Relaxed structures: amorphous Al53Si25B22 oxynitride with 16% N

A learned potential made each cell by melting and quenching, and DFT then relaxed it at 0 K.

A cell of the glass, with its volume free (Al21B9N10O50Si10), relaxed in r2SCAN+rVV10:
100
Lattice="10.3348 0 0 0 10.3348 0 0 0 10.3348" pbc="T T T"
Al 1.795 6.721 0.115
Si 9.397 0.629 0.164
O 2.48 8.381 0.182
B 3.895 1.707 0.339
N 9.282 4.29 0.336
O 4.164 4.917 0.401
O 0.054 6.944 0.412
N 3.223 0.347 0.633
O 7.867 0.621 0.623
Si 9.407 8.163 0.695
B 3.055 4.217 0.824
Al 7.547 4.255 0.784
N 3.072 2.774 0.859
O 7.823 7.977 0.88
O 5.415 9.612 1.083
O 0.306 0.705 1.256
N 1.965 5.125 1.261
B 4.064 9.851 1.496
Al 1.701 1.845 1.611
Al 0.106 4.745 1.708
O 5.055 7.071 1.707
Al 6.378 8.226 1.797
N 6.481 5.056 2.074
O 9.961 8.743 2.157
B 5.275 5.789 2.274
O 0.627 3.133 2.387
O 7.7 3.068 2.479
O 3.61 9.334 2.659
Al 0.302 10.252 2.939
B 6.783 4.023 3.005
O 2.228 7.091 2.984
Al 2.478 5.338 3.056
N 10.016 5.933 3.211
Al 4.004 7.594 3.222
O 7.157 0.285 3.34
O 1.871 1.077 3.298
N 4.283 5.612 3.339
Al 0.591 7.597 3.25
O 6.009 8.376 3.539
Al 8.076 1.702 3.604
O 9.718 1.173 3.691
Al 0.741 2.42 4.003
O 1.066 9.131 4.09
N 6.301 3.892 4.313
O 2.056 4.082 4.342
Al 2.724 9.883 4.347
Si 6.308 9.749 4.381
O 4.92 0.275 4.645
Si 9.311 6.007 4.765
Al 4.97 4.948 4.887
O 3.628 8.29 4.854
O 8.425 7.371 4.968
O 8.032 2.154 5.364
O 8.544 4.668 5.461
O 0.148 2.752 5.598
Si 7.283 3.594 5.617
B 2.603 4.001 5.615
O 3.941 3.71 5.751
B 4.341 0.615 5.864
O 0.144 5.985 5.891
O 5.045 6.324 5.912
N 6.969 9.509 5.935
N 2.969 0.495 5.962
Si 3.984 7.486 6.239
Si 8.121 8.235 6.347
Al 0.033 4.334 6.427
O 1.854 4.218 6.734
O 2.583 6.831 6.693
Al 9.367 1.808 6.806
O 5.29 1.14 6.86
O 6.386 3.602 6.922
O 9.399 8.985 6.895
Si 6.708 0.25 7.249
O 0.411 0.767 7.327
Al 4.772 2.988 7.305
O 4.565 8.457 7.365
Al 2.183 0.992 7.534
O 7.398 7.383 7.495
O 7.947 1.14 7.674
O 9.481 3.53 7.762
B 1.894 6.912 7.863
O 3.184 2.367 8.016
Al 0.272 9.398 8.062
O 1.028 7.845 8.206
O 4.334 4.455 8.298
Al 5.954 7.917 8.271
Al 2.544 4.108 8.405
O 6.35 9.757 8.701
O 2.169 5.939 8.86
O 1.966 10.142 8.907
O 1.192 3.576 9.329
Si 9.94 3.438 9.386
O 5.475 6.693 9.366
O 9.693 1.821 9.527
Si 5.236 5.121 9.506
O 6.55 4.237 9.72
O 9.678 9.414 9.856
B 2.538 9.67 10.076
O 5.169 1.707 10.194
Al 6.289 0.372 10.251

A cell of the glass, with its volume free (Al21B8N9O50Si10), relaxed in r2SCAN+rVV10:
98
Lattice="10.1439 0 0 0 10.1439 0 0 0 10.1439" pbc="T T T"
O 7.097 8.219 0.031
Si 2.706 3.234 0.149
N 1.398 6.967 0.105
Al 5.744 7.04 0.126
Si 5.584 4.035 0.324
N 0.234 10.051 0.252
Si 8.966 0.718 0.698
Si 0.688 5.481 0.663
O 4.434 7.861 0.819
B 9.121 3.424 0.859
O 1.661 4.168 0.908
O 6.241 5.421 0.964
Al 0.936 8.506 1.02
O 3.209 2.023 1.092
Si 4.697 1.384 1.232
N 5.826 2.692 1.357
N 9.337 4.806 1.411
Si 8.072 8.305 1.359
O 9.549 7.785 1.477
N 9.161 2.163 1.554
O 8.033 9.894 1.662
O 2.144 9.036 2.245
O 7.291 7.311 2.388
Al 3.758 8.138 2.36
O 4.825 0.451 2.509
B 6.726 2.676 2.514
Al 7.453 5.459 2.495
O 0.908 5.858 2.616
B 9.907 4.899 2.845
O 7.343 3.766 2.929
O 3.402 6.591 3.12
O 7.092 1.55 3.267
Al 9.026 1.702 3.356
O 1.725 1.798 3.445
O 0.273 3.648 3.382
Al 1.527 0.059 3.548
B 1.556 3.117 3.509
O 9.822 0.028 3.649
Si 2.218 5.68 3.589
Al 6.12 0.135 3.698
O 5.059 8.514 3.701
O 2.554 4.084 3.753
O 8.909 5.398 3.781
O 6.139 5.855 3.791
Al 6.639 7.636 4.046
O 7.514 9.214 4.205
B 8.996 9.293 4.642
O 2.456 9.536 4.828
O 9.439 7.956 4.864
O 9.055 2.373 4.975
Al 8.704 4.113 5.112
O 1.771 6.291 5.109
Al 4.072 9.189 5.109
O 5.324 0.259 5.324
Si 6.079 5.486 5.37
O 4.781 2.842 5.598
O 7.094 4.348 5.789
Al 0.057 6.691 5.79
O 6.607 7.024 5.808
O 9.106 10.056 5.898
N 4.495 5.267 6.04
B 4.15 3.882 6.106
Al 3.172 6.605 6.169
O 9.753 5.006 6.274
O 4.238 7.947 6.3
O 1.3 2.029 6.439
Al 9.748 1.516 6.451
Al 5.232 1.468 6.55
O 3.214 3.717 7.172
Al 5.977 7.79 7.316
Al 9.274 8.948 7.299
O 8.877 2.771 7.41
N 0.306 7.529 7.433
O 3.693 1.163 7.508
Si 2.438 2.266 7.491
O 7.53 8.784 7.696
O 6.45 1.367 7.768
O 2.673 6.282 7.864
O 0.034 0.244 7.997
Al 9.345 4.428 8.005
O 8.007 5.569 8.217
Al 4.051 5.19 8.265
O 5.168 9.041 8.3
B 6.77 5.291 8.516
N 5.645 6.244 8.51
Al 7.653 2.409 8.637
Si 1.179 6.694 8.586
Al 3.82 10.008 8.836
Al 6.655 9.911 8.87
O 1.959 2.513 9.016
O 6.453 3.903 8.976
O 0.516 5.162 8.959
O 2.152 9.68 9.008
B 0.837 10.119 9.112
O 7.891 0.892 9.591
O 8.827 3.407 9.66
N 4.033 4.186 9.813
O 4.98 0.585 9.987

A cell of the glass, with its volume free (Al21B9N10O50Si10), relaxed in r2SCAN+rVV10:
100
Lattice="10.6068 0 0 0 10.6068 0 0 0 10.6068" pbc="T T T"
O 4.029 9.748 0.197
O 6.254 0.943 0.55
O 6.002 4.96 0.7
O 1.48 3.516 0.763
O 10.05 10.415 1.094
Al 2.14 7.367 1.161
O 0.497 7.736 1.272
Al 2.67 4.161 1.793
Al 4.581 9.191 1.839
B 9.498 0.784 1.942
N 4.441 3.343 1.866
O 6.289 9.055 1.902
O 2.743 5.882 2.046
O 7.224 3.053 2.065
Si 6.009 4.148 2.147
O 10.256 1.894 2.232
Al 10.384 8.907 2.24
N 8.195 0.561 2.431
N 3.074 8.363 2.482
O 8.762 8.502 2.63
O 2.284 1.147 2.715
Si 7.586 9.55 2.703
O 4.327 10.592 3.041
Al 4.132 1.886 3.106
Si 7.467 1.913 3.209
Si 0.941 1.961 3.181
O 1.639 3.49 3.323
Al 2.478 9.964 3.353
O 6.448 4.886 3.506
O 0.652 9.798 3.498
Al 3.407 6.783 3.573
O 5.133 6.786 3.633
O 5.931 1.571 3.703
B 6.26 6.158 4.032
O 7.085 9.74 4.291
O 8.264 2.224 4.537
Al 5.49 10.604 4.473
O 0.454 1.563 4.71
O 2.803 5.283 4.72
N 3.745 2.644 4.753
Si 2.458 3.68 4.821
N 7.216 6.757 4.933
O 10.024 7.083 5.197
O 4.998 8.996 5.196
N 2.593 10.114 5.219
O 8.942 4.65 5.384
O 3.102 7.438 5.39
Al 6.704 8.4 5.439
Al 0.782 10.38 5.367
Si 8.716 6.204 5.569
Al 8.049 3.26 5.892
Si 3.489 8.93 5.879
O 1.369 3.72 6.035
O 5.357 0.641 6.191
Al 4.841 2.434 6.217
Al 2.288 6.103 6.25
B 0.112 7.785 6.232
O 10.561 9.127 6.223
Al 0.223 2.425 6.361
N 6.36 3.393 6.607
O 0.789 0.877 6.968
O 6.781 9.09 7.044
N 0.988 7.039 7.103
O 9.227 2.601 7.159
O 8.589 6.589 7.205
Si 5.542 10.053 7.352
O 4.073 9.058 7.537
O 3.775 2.641 7.568
B 6.392 4.334 7.639
O 3.09 5.729 7.838
B 1.055 0.375 8.23
O 7.83 4.55 8.164
B 8.189 5.917 8.28
N 5.506 5.118 8.409
B 4.071 5.096 8.613
O 5.566 0.151 8.747
O 2.372 0.542 8.681
Si 2.872 2.11 8.75
Al 1.606 6.582 8.734
Al 8.545 2.955 8.849
O 1.503 2.963 8.857
O 0.119 10.434 8.989
N 7.882 6.557 9.536
Al 3.929 8.512 9.474
O 0.792 5.441 9.683
B 8.16 7.849 9.713
O 8.296 1.252 9.77
O 6.648 2.838 9.797
O 3.708 4.603 9.84
O 9.784 3.419 9.927
Al 6.105 6.096 9.921
O 2.478 7.613 9.927
O 5.241 7.553 9.95
O 8.416 9.051 9.911
Si 0.709 3.875 10.006
Al 9.414 10.476 10.037
O 3.918 2.028 10.059
Al 4.853 0.543 10.24
B 7.055 1.63 10.325
Al 4.964 3.505 10.497

A cell of the glass, with its volume free (Al21B8N9O50Si10), relaxed in r2SCAN+rVV10:
98
Lattice="10.5568 0 0 0 10.5568 0 0 0 10.5568" pbc="T T T"
O 3.388 3.892 0.032
O 0.417 6.626 0.119
Al 9.903 10.261 0.061
Al 6.104 2.154 0.248
O 4.208 7.093 0.482
B 10.077 7.47 0.634
O 7.107 0.892 0.927
N 7.717 5.489 1.118
O 4.746 2.406 1.247
O 0.794 3.741 1.216
N 3.075 9.549 1.218
B 3.939 3.475 1.285
O 9.558 0.47 1.593
O 7.549 3.138 1.849
Al 3.564 7.891 1.927
B 7.875 4.408 2.06
N 9.696 7.462 2.067
Al 8.142 1.485 2.255
Si 8.289 6.585 2.341
O 1.785 1.418 2.47
Al 1.765 3.229 2.509
N 3.415 4.026 2.511
Si 2.539 10.471 2.527
O 1.027 9.796 2.829
Al 0.069 0.762 2.969
O 2.13 7.353 2.988
O 9.728 2.338 3.16
O 8.435 5.074 3.231
O 7.149 7.299 3.194
Al 0.5 8.129 3.159
O 4.694 8.201 3.179
B 3.879 4.983 3.45
O 5.058 5.693 3.361
O 7.572 0.702 3.688
O 3.53 10.484 3.816
Si 5.658 7.156 3.874
O 0.987 3.439 4.095
B 10.155 3.153 4.167
O 3.037 5.317 4.542
O 9.99 0.3 4.631
Al 2.154 7.052 4.849
Si 8.318 0.149 4.972
N 0.536 8.257 4.985
Al 8.245 4.867 5.08
O 9.486 3.681 5.184
O 6.562 4.488 5.242
O 8.186 9.082 5.151
Si 3.516 0.452 5.377
O 4.106 1.945 5.42
Al 1.717 4.436 5.361
N 5.922 7.548 5.548
O 0.846 5.872 5.595
O 8.607 6.572 5.682
Al 0.55 9.927 5.735
O 1.998 0.3 5.852
Si 7.511 7.884 6.008
Al 10.304 7.082 6.109
O 3.089 7.757 6.093
O 7.963 0.869 6.354
B 6.459 4.271 6.564
Al 4.583 8.355 6.562
O 4.486 10.232 6.597
Al 3.875 3.056 6.695
N 2.215 3.686 6.84
O 5.269 4.111 7.21
O 7.705 4.294 7.213
O 10.168 10.069 7.223
Al 9.079 0.936 7.699
N 7.678 8.237 7.674
O 10.422 7.457 7.864
O 9.279 2.633 7.973
B 1.577 3.712 8.076
B 8.554 3.713 8.177
Al 4.527 0.682 8.319
O 4.089 2.375 8.323
O 4.956 7.924 8.379
Al 9.326 8.908 8.396
O 1.259 5.008 8.813
O 3.892 5.629 8.81
Si 6.595 7.828 8.888
O 1.404 2.735 8.989
Al 0.974 6.729 9.033
Al 4.535 4.012 9.064
O 3.456 10.224 9.138
N 8.753 0.01 9.246
O 5.953 0.981 9.322
O 6.669 6.266 9.3
O 8.62 4.404 9.384
O 2.424 7.884 9.381
Si 3.908 7.057 9.473
O 6.144 3.823 9.978
Al 7.134 10.435 10.047
Si 7.314 5.04 10.097
O 0.991 10.13 10.146
O 6.64 8.787 10.157
Si 2.473 9.577 10.179
Al 1.551 3.903 10.284
O 9.537 8.453 10.348

A cell of the glass, with its volume free (Al21B9N10O50Si10), relaxed in r2SCAN+rVV10:
100
Lattice="10.3203 0 0 0 10.3203 0 0 0 10.3203" pbc="T T T"
Si 10.013 7.385 0.031
O 1.545 0.026 0.074
O 1.583 4.397 0.056
O 9.098 6.051 0.052
O 7.539 1.983 0.656
O 4.354 4.729 0.701
O 5.498 7.168 0.689
O 6.822 4.509 0.971
Al 1.155 1.442 1.166
Al 2.779 4.038 1.216
Al 1.745 9.046 1.264
Al 5.263 8.841 1.408
O 8.166 9.696 1.43
O 2.772 2.288 1.52
N 0.297 7.918 1.547
Si 6.948 3.06 1.64
Al 5.685 5.701 1.624
O 3.324 8.373 1.796
O 5.008 0.119 2.048
O 10.059 2.035 2.051
O 1.395 0.104 2.453
Al 4.063 1.5 2.5
O 5.609 2.597 2.576
B 9.461 2.932 2.806
O 2.451 4.683 2.817
N 8.021 3.217 3
O 7.142 6.01 3.041
Si 7.749 9.452 2.952
N 6.28 8.52 3.077
N 4.638 6.186 3.207
Si 0.02 7.861 3.235
Al 3.159 7.597 3.379
O 10.09 3.977 3.456
Al 8.545 5.048 3.652
O 9.022 8.733 3.701
O 7.185 0.456 3.763
O 10.089 6.315 3.803
Si 6.085 7.005 3.846
N 3.5 0.629 4.04
Al 6.87 2.149 3.986
Si 3.574 5.089 3.951
Al 5.088 9.871 4.015
Si 1.973 10.223 3.987
N 1.54 8.391 4.063
Al 0.962 4.83 4.389
O 4.169 8.383 4.549
O 2.415 6.099 4.711
N 4.117 3.821 4.865
O 0.897 0.372 5.12
O 1.761 3.514 5.261
O 8.115 5.065 5.341
O 6.15 7.046 5.451
N 6.235 2.703 5.554
B 3.016 3.156 5.588
B 5.357 3.84 5.667
O 5.76 9.723 5.823
Al 1.736 7.448 5.855
O 10.274 5.051 6.184
Al 4.821 8.198 6.228
B 8.899 5.391 6.366
B 7.03 9.919 6.402
O 5.535 4.831 6.536
O 0.255 8.44 6.629
Si 0.675 10.119 6.607
N 7.464 0.911 6.738
B 6.488 1.987 6.741
O 3.328 2.349 6.66
O 3.137 7.919 6.819
O 7.856 8.909 6.78
Al 6.489 6.181 7.069
O 9.816 0.638 7.264
B 0.841 5.031 7.31
O 1.622 6.138 7.289
N 8.389 6.165 7.503
O 1.956 10.219 7.502
Al 9.027 7.947 7.583
B 8.543 0.737 7.651
O 5.659 7.652 7.727
O 5.751 2.165 7.878
Si 4.155 2.364 8.049
O 0.752 4.014 8.183
Al 2.507 7.32 8.48
O 3.917 3.835 8.67
O 8.448 3.604 8.879
O 8.366 0.682 9.047
O 6.216 5.403 8.965
Al 2.674 10.277 9.042
O 3.658 1.334 9.143
O 3.859 6.372 9.086
Al 8.023 5.201 9.253
O 3.448 8.729 9.309
Si 4.666 5.024 9.386
O 1.012 7.475 9.41
Al 5.05 7.884 9.358
O 8.952 8.413 9.383
B 0.902 3.64 9.503
Al 8.819 2.256 9.817
O 0.346 2.411 9.954
O 6.039 9.275 10.043
Al 7.748 9.654 10.084

A cell of the glass, with its volume free (Al20B9N9O48Si9), relaxed in r2SCAN+rVV10:
95
Lattice="10.1064 0 0 0 10.1064 0 0 0 10.1064" pbc="T T T"
Si 1.311 6.467 0.135
N 4.523 4.246 0.161
N 7.602 4.998 0.185
Al 5.168 7.752 0.218
O 2.525 5.403 0.336
Si 4.378 0.784 0.397
N 9.539 8.767 0.571
O 9.49 3.369 0.673
O 5.667 1.607 0.929
B 8.616 4.359 0.922
O 0.779 1.322 1.151
Al 7.833 8.441 1.162
B 0.359 8.203 1.531
O 3.341 0.479 1.55
N 5.414 6.622 1.651
N 0.76 6.829 1.684
Al 6.881 5.529 1.863
Al 4.277 4.347 2.011
O 6.895 9.633 2.044
Al 1.77 0.435 2.284
O 8.5 4.703 2.29
Al 6.324 2.259 2.381
B 4.268 6.846 2.414
O 3.602 8.039 2.448
O 5.96 3.988 2.54
O 7.812 7.155 2.484
O 1.023 8.959 2.519
N 3.318 2.952 2.747
O 8.069 2.153 2.936
O 3.504 5.764 2.909
Al 2.062 7.298 2.915
B 2.114 3.462 2.982
Al 9.323 3.511 3.262
N 0.969 3.937 3.411
O 5.472 1.046 3.617
Si 6.514 9.843 3.584
B 8.662 1.175 3.769
O 9.993 1.384 3.936
Al 3.76 1.676 4.029
Si 7.526 7.345 4.102
N 2.239 0.573 4.25
O 6.259 8.42 4.308
O 7.878 0.266 4.359
O 6.953 5.904 4.605
O 2.054 7.452 4.738
O 8.844 7.825 4.85
B 0.938 1.114 4.947
O 9.177 3.742 5.031
Al 0.872 3.936 5.281
B 6.249 4.996 5.34
O 4.092 2.644 5.432
O 2.535 4.792 5.523
Al 2.067 9.21 5.506
O 6.623 3.753 5.645
O 4.958 5.355 5.83
O 0.502 0.002 5.917
O 1.089 2.242 5.914
Si 3.889 4.05 6.096
Si 1.872 6.421 6.091
Al 8.124 3.243 6.313
O 0.534 5.429 6.346
Al 9.292 8.364 6.448
O 0.946 7.852 6.785
O 8.632 1.697 6.922
O 3.051 6.686 7.128
O 3.039 9.46 7.107
Al 0.281 1.322 7.366
O 8.621 6.942 7.386
O 5.495 8.059 7.416
O 8.08 9.212 7.441
Al 4.74 6.442 7.513
O 5.95 0.694 7.684
O 3.906 3.968 7.72
O 8.423 4.265 7.776
Al 9.6 5.595 7.771
Al 4.736 9.626 7.826
O 6.385 5.845 8.01
Al 7.634 0.716 8.053
Al 7.177 7.715 8.056
Al 1.794 8.635 8.177
O 6.25 3.193 8.556
O 0.5 9.815 8.561
O 0.685 2.386 8.697
Si 7.087 4.58 8.765
Si 4.644 3.174 8.994
O 3.922 1.721 9.213
O 0.301 5.781 9.224
O 4.312 6.543 9.3
N 8.75 0.853 9.596
O 1.994 7.811 9.628
O 4.592 9.402 9.705
B 9.627 9.787 9.667
O 6.887 7.998 9.816
B 3.781 5.413 9.948
Si 10.005 1.993 10.069
